Relaxed structures: Pnma SrCaSn(001) on R-3c CaCO3(10-14)

1 cell of SrCaSn(001) on 1 of CaCO3(10-14), with [010] along [1-210]; the film is strained by −2.6% and −4.4% in the plane and +3.0% along its normal. The learned potential PET-MAD placed the film on the substrate, for up to three pairs of terminations. DFT then relaxed up to 6 Å on each side of the interface, with the rest of the substrate held and the rest of the film rigid, and the same atoms of each slab alone.

The interface (12 C, 22 Ca, 36 O, 10 Sn and 10 Sr atoms), relaxed in r2SCAN+rVV10:
90
Lattice="5.0064 0 0 0 8.0444 0 0 0 56" pbc="T T F"
O 4.182 1.812 7.229
O 0.812 5.827 7.236
O 1.251 2.42 7.808
O 3.743 6.442 7.809
C 4.97 2.534 7.904
C 0.024 6.555 7.905
Ca 2.519 0.426 7.983
Ca 2.481 4.445 7.985
O 4.492 3.443 8.708
O 0.503 7.471 8.701
O 3.112 0.83 10.179
O 1.89 4.855 10.178
C 2.493 1.647 10.958
O 1.21 1.677 10.966
Ca 4.998 3.685 10.955
C 2.508 5.67 10.959
O 3.791 5.7 10.968
Ca 0.004 7.705 10.954
O 3.162 2.425 11.73
O 1.838 6.445 11.732
O 0.645 3.927 13.203
O 4.361 7.949 13.203
C 0 0.708 13.98
O 1.291 0.708 13.98
Ca 2.503 2.719 13.98
C 0 4.73 13.98
O 3.716 4.73 13.98
Ca 2.503 6.741 13.98
O 4.361 1.512 14.758
O 0.645 5.534 14.758
O 1.858 3.021 16.218
O 3.149 7.043 16.218
Ca 0 1.813 16.995
C 2.503 3.824 16.995
O 3.794 3.824 16.995
Ca 0 5.835 16.995
O 1.212 7.846 16.995
C 2.503 7.846 16.995
O 3.149 0.605 17.773
O 1.858 4.627 17.773
O 0.854 2.263 19.233
O 4.358 6.055 19.296
O 3.788 2.748 19.886
O 1.382 6.769 19.902
C 0.101 6.88 19.934
Ca 2.525 0.812 20.018
C 0.051 2.883 20.033
Ca 2.482 4.667 19.983
O 4.582 7.853 20.605
O 0.533 3.643 20.949
O 2.282 1.195 22.302
O 2.888 4.699 22.274
Ca 0.16 0.12 22.826
C 2.634 5.856 22.783
O 1.425 6.262 22.869
Ca 0.021 4.404 23.223
O 3.606 6.546 23.255
C 2.569 1.298 23.562
O 3.762 1.559 23.953
O 1.624 1.044 24.409
Sr 2.688 6.989 25.694
Ca 0.259 1.804 26.33
Sn 0.238 4.939 26.274
Ca 2.744 4.076 27.963
Sn 2.76 0.974 28.349
Sr 0.239 6.784 29.105
Sr 0.241 2.707 30.347
Sn 2.744 4.978 31.059
Ca 2.746 0.106 31.492
Ca 0.242 5.681 32.857
Sn 0.242 0.814 33.289
Sr 2.745 3.072 33.999
Sr 2.748 7.092 35.294
Sn 0.244 4.833 36.004
Ca 0.243 1.661 36.434
Ca 2.747 4.13 37.806
Sn 2.746 0.953 38.235
Sr 0.245 6.74 38.947
Sr 0.242 2.718 40.242
Sn 2.744 4.978 40.95
Ca 2.746 0.106 41.383
Ca 0.242 5.681 42.748
Sn 0.242 0.814 43.181
Sr 2.746 3.058 43.932
Sr 2.747 7.072 45.168
Sn 0.243 4.868 45.96
Ca 0.242 1.714 46.31
Ca 2.746 3.974 47.778
Sn 2.744 0.875 47.938
Sr 0.243 7.071 48.737

The strained slab of Pnma SrCaSn(001) alone (10 Ca, 10 Sn and 10 Sr atoms), relaxed in r2SCAN+rVV10:
30
Lattice="5.0064 0 0 0 8.0444 0 0 0 38.4" pbc="T T F"
Sr 2.68 6.679 7.584
Sn 0.177 4.83 8.346
Ca 0.176 1.726 8.607
Ca 2.68 4.007 10.027
Sn 2.679 0.838 10.357
Sr 0.177 6.666 11.157
Sr 0.176 2.646 12.428
Sn 2.679 4.898 13.137
Ca 2.68 0.026 13.57
Ca 0.176 5.601 14.936
Sn 0.177 0.733 15.368
Sr 2.679 2.991 16.077
Sr 2.682 7.011 17.372
Sn 0.179 4.753 18.082
Ca 0.177 1.581 18.513
Ca 2.681 4.05 19.884
Sn 2.681 0.873 20.313
Sr 0.179 6.66 21.025
Sr 0.177 2.638 22.32
Sn 2.679 4.898 23.028
Ca 2.68 0.026 23.462
Ca 0.176 5.601 24.827
Sn 0.177 0.733 25.259
Sr 2.681 2.978 26.011
Sr 2.682 6.991 27.247
Sn 0.178 4.788 28.038
Ca 0.177 1.634 28.389
Ca 2.68 3.893 29.857
Sn 2.679 0.795 30.017
Sr 0.178 6.99 30.815
